Relaxed crystal structures

Hf6V2Ge (P63/mmc), relaxed in r2SCAN:
{"group": "P6_3/mmc", "cell": {"a": 4.815, "c": 17.785}, "sites": [["Hf", "2a", 0, 0, 0], ["Hf", "2c", "1/3", "2/3", 0.25], ["Hf", "4e", 0, 0, 0.1695], ["Hf", "4f", "1/3", "2/3", 0.5938], ["V", "4f", "1/3", "2/3", 0.0658], ["Ge", "2d", "1/3", "2/3", 0.75]]}

Hf6V2Ge (P-62m), relaxed in r2SCAN:
{"group": "P-62m", "cell": {"a": 7.811, "c": 3.404}, "sites": [["Hf", "3g", 0.2755, 0, 0.5], ["Hf", "3f", 0.6111, 0, 0], ["Ge", "1a", 0, 0, 0], ["V", "2d", "1/3", "2/3", 0.5]]}

Hf6V2Ge (P-6m2), relaxed in r2SCAN:
{"group": "P-6m2", "cell": {"a": 8.589, "c": 8.442}, "sites": [["Hf", "6n", 0.1949, 0.8051, 0.2046], ["Hf", "6n", 0.796, 0.204, 0.3111], ["Hf", "3j", 0.5418, 0.4582, 0], ["Hf", "3k", 0.4557, 0.5443, 0.5], ["V", "3j", 0.8875, 0.1125, 0], ["V", "3k", 0.1124, 0.8876, 0.5], ["Ge", "2g", 0, 0, 0.2507], ["Ge", "1c", "1/3", "2/3", 0]]}

Hf6V2Ge (P-3m1), relaxed in r2SCAN:
{"group": "P-3m1", "cell": {"a": 8.527, "c": 8.744}, "sites": [["Hf", "6i", 0.1978, 0.8022, 0.039], ["Hf", "6i", 0.2004, 0.7996, 0.46], ["Hf", "6i", 0.5387, 0.4613, 0.2498], ["V", "6i", 0.8893, 0.1107, 0.2528], ["Ge", "2d", "1/3", "2/3", 0.2469], ["Ge", "1a", 0, 0, 0]]}

Hf6V2Ge (Amm2), relaxed in r2SCAN:
{"group": "Amm2", "cell": {"a": 8.407, "b": 8.589, "c": 14.818}, "sites": [["Hf", "4c", 0.1919, 0, 0.195], ["Hf", "8f", 0.2061, 0.288, 0.9099], ["Hf", "4c", 0.3192, 0, 0.7982], ["Hf", "8f", 0.31, 0.3099, 0.1082], ["Hf", "2a", 0, 0, 0.5453], ["Hf", "4d", 0, 0.8087, 0.731], ["Hf", "2b", 0.5, 0, 0.4623], ["Hf", "4e", 0.5, 0.6869, 0.7826], ["Ge", "2a", 0, 0, 0.8988], ["V", "4d", 0, 0.1634, 0.0637], ["Ge", "2b", 0.5, 0, 0.1156], ["V", "4e", 0.5, 0.1714, 0.9531], ["V", "4c", 0.2561, 0, 0.0047], ["Ge", "2a", 0, 0, 0.3406]]}

Hf6V2Ge (P-6m2), no spin, relaxed in r2SCAN:
{"group": "P-6m2", "cell": {"a": 8.495, "c": 8.485}, "sites": [["Hf", "6n", 0.194, 0.806, 0.2046], ["Hf", "6n", 0.7988, 0.2012, 0.3076], ["Hf", "3j", 0.5414, 0.4586, 0], ["Hf", "3k", 0.4567, 0.5433, 0.5], ["V", "3j", 0.8902, 0.1098, 0], ["V", "3k", 0.1097, 0.8903, 0.5], ["Ge", "2g", 0, 0, 0.2498], ["Ge", "1c", "1/3", "2/3", 0]]}

Hf6V2Ge (I4/mcm), relaxed in r2SCAN:
{"group": "I4/mcm", "cell": {"a": 6.625, "c": 16.342}, "sites": [["Ge", "4a", 0, 0, 0.25], ["V", "8f", 0, 0, 0.0845], ["Hf", "8h", 0.1681, 0.6681, 0], ["Hf", "16l", 0.343, 0.843, 0.1696]]}

Hf2V (I4/mcm), relaxed in r2SCAN:
{"group": "I4/mcm", "cell": {"a": 6.515, "c": 5.749}, "sites": [["V", "4a", 0, 0, 0.25], ["Hf", "8h", 0.1687, 0.6687, 0]]}

Hf6V2Ge (P1), relaxed in r2SCAN:
{"group": "P1", "cell": {"a": 5.369, "b": 5.407, "c": 41.757, "alpha": 92.27, "beta": 86.41, "gamma": 119.66}, "sites": [["Hf", "1a", 0.345, 0.69, 0], ["Hf", "1a", 0.6605, 0.3208, 0.0003], ["Hf", "1a", 0.9863, 0.0079, 0.0264], ["Ge", "1a", 0.9763, 0.5116, 0.0541], ["Ge", "1a", 0.4747, 0.5097, 0.0541], ["Hf", "1a", 0.4671, 0.0122, 0.0733], ["Hf", "1a", 0.7954, 0.7054, 0.1092], ["Hf", "1a", 0.106, 0.3259, 0.1092], ["Hf", "1a", 0.4354, 0.0188, 0.1433], ["Ge", "1a", 0.926, 0.5205, 0.1646], ["Ge", "1a", 0.4261, 0.5207, 0.1646], ["Hf", "1a", 0.9173, 0.0224, 0.1849], ["Hf", "1a", 0.2459, 0.7155, 0.22], ["Hf", "1a", 0.5566, 0.3358, 0.2201], ["Hf", "1a", 0.8852, 0.0291, 0.2545], ["Ge", "1a", 0.877, 0.5313, 0.2758], ["Ge", "1a", 0.3769, 0.5306, 0.2758], ["Hf", "1a", 0.3691, 0.0324, 0.2942], ["Hf", "1a", 0.6939, 0.7173, 0.3326], ["Hf", "1a", 1.0123, 0.3521, 0.3323], ["Hf", "1a", 0.3315, 0.0382, 0.3622], ["V", "1a", 0.7663, 0.0326, 0.396], ["V", "1a", 0.2545, 0.5372, 0.394], ["V", "1a", 0.7603, 0.5458, 0.3949], ["Hf", "1a", 0.2048, 0.0329, 0.4332], ["V", "1a", 0.8597, 0.3695, 0.4449], ["Hf", "1a", 0.5253, 0.6967, 0.4555], ["V", "1a", 0.0062, 0.7027, 0.4916], ["V", "1a", 0.4963, 0.1885, 0.4917], ["V", "1a", 0.0129, 0.1853, 0.4935], ["Hf", "1a", 0.4991, 0.6798, 0.5286], ["V", "1a", 0.8244, 0.3479, 0.5389], ["Hf", "1a", 0.1645, 0.0159, 0.5522], ["V", "1a", 0.666, 0.0003, 0.5895], ["V", "1a", 0.1701, 0.5068, 0.588], ["V", "1a", 0.6821, 0.5047, 0.5853], ["Hf", "1a", 0.1739, -0.0198, 0.6274], ["V", "1a", 0.8547, 0.3107, 0.6394], ["Hf", "1a", 0.5082, 0.6291, 0.6416], ["Hf", "1a", 0.4961, 0.0054, 0.6956], ["Hf", "1a", 0.1395, 0.2905, 0.6967], ["Hf", "1a", 0.8537, 0.6476, 0.6963], ["Hf", "1a", 0.1333, -0.0159, 0.7578], ["Hf", "1a", 0.4668, 0.6541, 0.756], ["Hf", "1a", 0.7957, 0.3164, 0.7582], ["Hf", "1a", 0.4372, -0.0141, 0.8194], ["Hf", "1a", 0.1111, 0.3258, 0.8192], ["Hf", "1a", 0.7715, 0.6598, 0.8193], ["Hf", "1a", 0.0722, -0.004, 0.8811], ["Hf", "1a", 0.4096, 0.658, 0.8804], ["Hf", "1a", 0.7477, 0.3336, 0.88], ["Hf", "1a", 0.3832, 0.0047, 0.9406], ["Hf", "1a", 0.0516, 0.3232, 0.9437], ["Hf", "1a", 0.7333, 0.6775, 0.9438]]}

Hf6V2Ge (C2/m), relaxed in r2SCAN:
{"group": "C2/m", "cell": {"a": 10.703, "b": 3.467, "c": 38.554, "beta": 90.51}, "sites": [["Hf", "4i", 0.0526, 0, 0.0935], ["Hf", "4i", 0.0668, 0, 0.8172], ["Hf", "4i", 0.1224, 0, 0.2859], ["Hf", "4i", 0.1307, 0, 0.379], ["Hf", "4i", 0.1362, 0, 0.5088], ["Hf", "4i", 0.1406, 0, 0.6036], ["Hf", "4i", 0.1412, 0, 0.0141], ["Hf", "4i", 0.1551, 0, 0.7367], ["Hf", "4i", 0.3343, 0, 0.1184], ["Hf", "4i", 0.3476, 0, 0.8423], ["Hf", "4i", 0.4316, 0, 0.3315], ["Hf", "4i", 0.4412, 0, 0.5561], ["V", "4i", 0.2368, 0, 0.2118], ["V", "4i", 0.2486, 0, 0.9351], ["V", "4i", 0.4428, 0, 0.0416], ["V", "4i", 0.4586, 0, 0.7673], ["Ge", "4i", 0.2643, 0, 0.4439], ["Ge", "4i", 0.2717, 0, 0.6685]]}
